Relaxed structures from a DFT study of SiBr3N(CH3)2 adsorbed on Si-terminated hexagonal MoSi2(10-11)

They can include metastable forms and reference structures, such as a clean host or a free molecule. Learned potentials proposed many of the starting structures, and made any amorphous part.

A slab (Br3C2H6Mo18NSi43), relaxed in rev-vdW-DF2 with the first 27 atoms held:
73
Lattice="10.3614 0 0 -1.1248 10.3002 0 0 0 25" pbc="T T F"
Si 4.466 0.665 6
Si 9.451 2.389 6.018
Si 7.545 4.098 6
Si 2.169 5.822 6.018
Si 0.262 7.532 6
Si 5.248 9.255 6.018
Si 1.502 1.751 6.596
Si 4.58 5.184 6.596
Si 7.659 8.617 6.596
Si 7.383 1.099 7.139
Mo 5.476 2.832 7.148
Si 0.1 4.532 7.139
Mo 8.555 6.265 7.148
Si 3.179 7.965 7.139
Mo 1.273 9.699 7.148
Mo 9.818 0.487 7.717
Mo 2.536 3.92 7.717
Mo 5.614 7.354 7.717
Si 3.408 1.566 8.296
Mo 8.417 3.292 8.287
Si 6.487 4.999 8.296
Mo 1.134 6.726 8.287
Si -0.796 8.433 8.296
Mo 4.213 10.159 8.287
Si 0.491 2.657 8.839
Si 3.57 6.09 8.839
Si 6.649 9.524 8.839
Si 1.392 0.373 9.373
Si 6.365 2.108 9.43
Si 4.469 3.806 9.374
Si 9.442 5.537 9.432
Si 7.55 7.24 9.374
Si 2.161 8.971 9.43
Si 8.769 1.482 10.085
Si 1.487 4.916 10.087
Si 4.568 8.343 10.08
Mo 2.343 2.559 10.478
Mo 5.424 5.987 10.471
Mo 8.502 9.427 10.479
Si 4.273 0.844 10.588
Si 7.352 4.274 10.598
Si 0.07 7.708 10.592
Mo 6.703 0.193 11.168
Mo 9.783 3.625 11.182
Mo 2.501 7.059 11.184
Mo 5.26 3.054 11.616
Mo 8.334 6.49 11.617
Mo 1.056 9.922 11.613
Si 0.318 1.28 11.831
Si 3.404 4.719 11.838
Si 6.466 8.146 11.844
Si 7.658 2.4 12.235
Si 0.372 5.841 12.231
Si 3.459 9.274 12.219
Si 8.765 0.021 12.828
Si 3.223 1.734 12.825
Si 1.5 3.455 12.826
Si 6.283 5.19 12.834
Si 4.562 6.905 12.828
Si 9.38 8.612 12.828
H 1.595 7.212 14.707
H 3.036 5.34 15.245
H 1.972 8.842 15.31
Br 5.476 0.132 15.506
C 2.027 7.773 15.554
N 3.417 7.348 15.747
H 4.563 5.602 16.123
C 3.513 5.916 16.056
Br 6.607 7.682 16.16
H 1.414 7.578 16.453
Si 4.542 8.429 16.461
H 3.002 5.671 17.005
Br 4.203 8.686 18.654

A slab (Br3C2H6Mo18NSi43), relaxed in rev-vdW-DF2 with the first 27 atoms held:
73
Lattice="10.3614 0 0 -1.1248 10.3002 0 0 0 25" pbc="T T F"
Si 4.466 0.665 6
Si 9.451 2.389 6.018
Si 7.545 4.098 6
Si 2.169 5.822 6.018
Si 0.262 7.532 6
Si 5.248 9.255 6.018
Si 1.502 1.751 6.596
Si 4.58 5.184 6.596
Si 7.659 8.617 6.596
Si 7.383 1.099 7.139
Mo 5.476 2.832 7.148
Si 0.1 4.532 7.139
Mo 8.555 6.265 7.148
Si 3.179 7.965 7.139
Mo 1.273 9.699 7.148
Mo 9.818 0.487 7.717
Mo 2.536 3.92 7.717
Mo 5.614 7.354 7.717
Si 3.408 1.566 8.296
Mo 8.417 3.292 8.287
Si 6.487 4.999 8.296
Mo 1.134 6.726 8.287
Si -0.796 8.433 8.296
Mo 4.213 10.159 8.287
Si 0.491 2.657 8.839
Si 3.57 6.09 8.839
Si 6.649 9.524 8.839
Si 1.392 0.373 9.374
Si 6.365 2.104 9.43
Si 4.471 3.806 9.374
Si 9.444 5.541 9.43
Si 7.548 7.239 9.373
Si 2.16 8.97 9.432
Si 8.771 1.476 10.08
Si 1.487 4.916 10.085
Si 4.566 8.349 10.086
Mo 2.344 2.56 10.479
Mo 5.422 5.992 10.478
Mo 8.503 9.42 10.471
Si 4.274 0.842 10.591
Si 7.352 4.277 10.588
Si 0.07 7.707 10.598
Mo 6.705 0.192 11.184
Mo 9.782 3.626 11.169
Mo 2.501 7.058 11.182
Mo 5.26 3.055 11.613
Mo 8.339 6.487 11.616
Mo 1.051 9.923 11.616
Si 0.308 1.279 11.844
Si 3.397 4.713 11.832
Si 6.483 8.152 11.838
Si 7.662 2.407 12.22
Si 0.376 5.833 12.235
Si 3.45 9.274 12.23
Si 8.766 0.038 12.828
Si 3.223 1.744 12.828
Si 1.482 3.453 12.828
Si 6.302 5.167 12.825
Si 4.579 6.888 12.826
Si 9.362 8.623 12.834
H 5.832 0.2 14.714
H 6.206 8.671 15.241
H 6.168 1.842 15.31
Br 8.504 3.501 15.513
C 6.254 0.776 15.557
N 7.657 0.389 15.742
C 6.671 9.26 16.049
H 7.73 8.977 16.109
Br 0.474 0.813 16.154
H 5.652 0.567 16.461
Si 8.751 1.5 16.459
H 6.173 9.001 17.002
Br 8.405 1.737 18.654

A slab (Br3C2H6Mo18NSi43), relaxed in rev-vdW-DF2 with the first 27 atoms held:
73
Lattice="10.3614 0 0 -1.1248 10.3002 0 0 0 25" pbc="T T F"
Si 4.466 0.665 6
Si 9.451 2.389 6.018
Si 7.545 4.098 6
Si 2.169 5.822 6.018
Si 0.262 7.532 6
Si 5.248 9.255 6.018
Si 1.502 1.751 6.596
Si 4.58 5.184 6.596
Si 7.659 8.617 6.596
Si 7.383 1.099 7.139
Mo 5.476 2.832 7.148
Si 0.1 4.532 7.139
Mo 8.555 6.265 7.148
Si 3.179 7.965 7.139
Mo 1.273 9.699 7.148
Mo 9.818 0.487 7.717
Mo 2.536 3.92 7.717
Mo 5.614 7.354 7.717
Si 3.408 1.566 8.296
Mo 8.417 3.292 8.287
Si 6.487 4.999 8.296
Mo 1.134 6.726 8.287
Si -0.796 8.433 8.296
Mo 4.213 10.159 8.287
Si 0.491 2.657 8.839
Si 3.57 6.09 8.839
Si 6.649 9.524 8.839
Si 1.391 0.373 9.374
Si 6.365 2.107 9.43
Si 4.47 3.806 9.373
Si 9.443 5.538 9.431
Si 7.55 7.24 9.373
Si 2.161 8.971 9.43
Si 8.768 1.483 10.086
Si 1.487 4.914 10.086
Si 4.566 8.346 10.084
Mo 2.343 2.557 10.478
Mo 5.425 5.99 10.47
Mo 8.499 9.426 10.48
Si 4.273 0.843 10.588
Si 7.352 4.274 10.595
Si 0.073 7.707 10.592
Mo 6.701 0.194 11.174
Mo 9.782 3.626 11.181
Mo 2.505 7.057 11.184
Mo 5.259 3.056 11.616
Mo 8.338 6.487 11.614
Mo 1.054 9.922 11.614
Si 0.317 1.282 11.834
Si 3.4 4.717 11.832
Si 6.47 8.144 11.839
Si 7.657 2.405 12.235
Si 0.379 5.838 12.236
Si 3.456 9.276 12.224
Si 8.77 0.024 12.826
Si 3.224 1.74 12.83
Si 1.492 3.454 12.826
Si 6.293 5.186 12.828
Si 4.57 6.899 12.83
Si 9.378 8.604 12.82
H 5.29 9.677 14.961
H 6.672 7.725 15.301
H 3.602 9.704 15.538
Br 1.439 7.829 15.596
C 4.615 9.349 15.77
N 4.65 7.886 15.858
Br 3.48 4.876 16.037
H 6.017 6.287 16.119
C 6.004 7.384 16.11
Si 3.306 7.039 16.507
H 4.949 9.822 16.712
H 6.401 7.756 17.073
Br 3.148 7.256 18.726

A slab (Br3C2H6Mo18NSi43), relaxed in rev-vdW-DF2 with the first 27 atoms held:
73
Lattice="10.3614 0 0 -1.1248 10.3002 0 0 0 25" pbc="T T F"
Si 4.466 0.665 6
Si 9.451 2.389 6.018
Si 7.545 4.098 6
Si 2.169 5.822 6.018
Si 0.262 7.532 6
Si 5.248 9.255 6.018
Si 1.502 1.751 6.596
Si 4.58 5.184 6.596
Si 7.659 8.617 6.596
Si 7.383 1.099 7.139
Mo 5.476 2.832 7.148
Si 0.1 4.532 7.139
Mo 8.555 6.265 7.148
Si 3.179 7.965 7.139
Mo 1.273 9.699 7.148
Mo 9.818 0.487 7.717
Mo 2.536 3.92 7.717
Mo 5.614 7.354 7.717
Si 3.408 1.566 8.296
Mo 8.417 3.292 8.287
Si 6.487 4.999 8.296
Mo 1.134 6.726 8.287
Si -0.796 8.433 8.296
Mo 4.213 10.159 8.287
Si 0.491 2.657 8.839
Si 3.57 6.09 8.839
Si 6.649 9.524 8.839
Si 1.392 0.373 9.373
Si 6.365 2.105 9.432
Si 4.47 3.806 9.373
Si 9.442 5.537 9.43
Si 7.549 7.239 9.372
Si 2.161 8.972 9.431
Si 8.764 1.483 10.091
Si 1.485 4.915 10.086
Si 4.564 8.35 10.087
Mo 2.343 2.559 10.477
Mo 5.42 5.993 10.476
Mo 8.502 9.423 10.472
Si 4.274 0.84 10.591
Si 7.355 4.267 10.592
Si 0.071 7.708 10.59
Mo 6.703 0.194 11.184
Mo 9.784 3.624 11.182
Mo 2.499 7.059 11.18
Mo 5.261 3.055 11.614
Mo 8.338 6.488 11.612
Mo 1.054 9.922 11.617
Si 0.322 1.287 11.827
Si 3.398 4.714 11.833
Si 6.472 8.144 11.833
Si 0.377 5.843 12.233
Si 3.454 9.275 12.236
Si 7.66 2.41 12.271
Si 8.777 0.017 12.799
Si 3.217 1.742 12.823
Si 1.495 3.463 12.83
Si 6.309 5.178 12.81
Si 4.57 6.887 12.832
Si 9.38 8.606 12.827
H 6.212 0.401 14.907
H 5.273 2.659 14.952
Br 8.987 4.771 15.641
H 7.783 0.075 15.689
N 7.17 2.107 15.678
H 6.182 3.987 15.712
C 6.866 0.675 15.755
C 5.95 2.916 15.784
Br -0.032 1.425 15.941
Si 8.596 2.725 16.411
H 6.341 0.422 16.695
H 5.424 2.728 16.738
Br 8.405 2.852 18.635

A slab (Br3C2H6Mo18NSi43), relaxed in rev-vdW-DF2 with the first 27 atoms held:
73
Lattice="10.3614 0 0 -1.1248 10.3002 0 0 0 25" pbc="T T F"
Si 4.466 0.665 6
Si 9.451 2.389 6.018
Si 7.545 4.098 6
Si 2.169 5.822 6.018
Si 0.262 7.532 6
Si 5.248 9.255 6.018
Si 1.502 1.751 6.596
Si 4.58 5.184 6.596
Si 7.659 8.617 6.596
Si 7.383 1.099 7.139
Mo 5.476 2.832 7.148
Si 0.1 4.532 7.139
Mo 8.555 6.265 7.148
Si 3.179 7.965 7.139
Mo 1.273 9.699 7.148
Mo 9.818 0.487 7.717
Mo 2.536 3.92 7.717
Mo 5.614 7.354 7.717
Si 3.408 1.566 8.296
Mo 8.417 3.292 8.287
Si 6.487 4.999 8.296
Mo 1.134 6.726 8.287
Si -0.796 8.433 8.296
Mo 4.213 10.159 8.287
Si 0.491 2.657 8.839
Si 3.57 6.09 8.839
Si 6.649 9.524 8.839
Si 1.392 0.373 9.373
Si 6.364 2.104 9.43
Si 4.47 3.806 9.373
Si 9.443 5.54 9.43
Si 7.549 7.239 9.373
Si 2.161 8.971 9.431
Si 8.769 1.479 10.084
Si 1.486 4.916 10.086
Si 4.565 8.348 10.086
Mo 2.341 2.559 10.48
Mo 5.422 5.991 10.478
Mo 8.503 9.423 10.47
Si 4.277 0.84 10.592
Si 7.352 4.276 10.588
Si 0.069 7.708 10.595
Mo 6.709 0.19 11.184
Mo 9.78 3.627 11.175
Mo 2.499 7.06 11.181
Mo 5.258 3.055 11.614
Mo 8.338 6.49 11.616
Mo 1.056 9.921 11.614
Si 0.313 1.277 11.839
Si 3.396 4.715 11.834
Si 6.478 8.15 11.832
Si 7.66 2.41 12.225
Si 0.374 5.839 12.235
Si 3.458 9.272 12.238
Si 8.774 0.032 12.831
Si 3.219 1.737 12.82
Si 1.488 3.458 12.826
Si 6.303 5.173 12.83
Si 4.57 6.887 12.825
Si 9.372 8.619 12.828
H 9.597 2.775 14.967
H 0.526 0.763 15.323
H 7.909 2.881 15.535
Br 5.663 1.109 15.595
C 8.903 2.482 15.774
N 8.871 1.019 15.869
Br 6.443 8.366 16.023
C 10.2 0.457 16.13
H 9.037 9.66 16.144
Si 7.488 0.232 16.508
H 9.254 2.943 16.716
H 0.247 0.814 17.093
Br 7.333 0.44 18.728
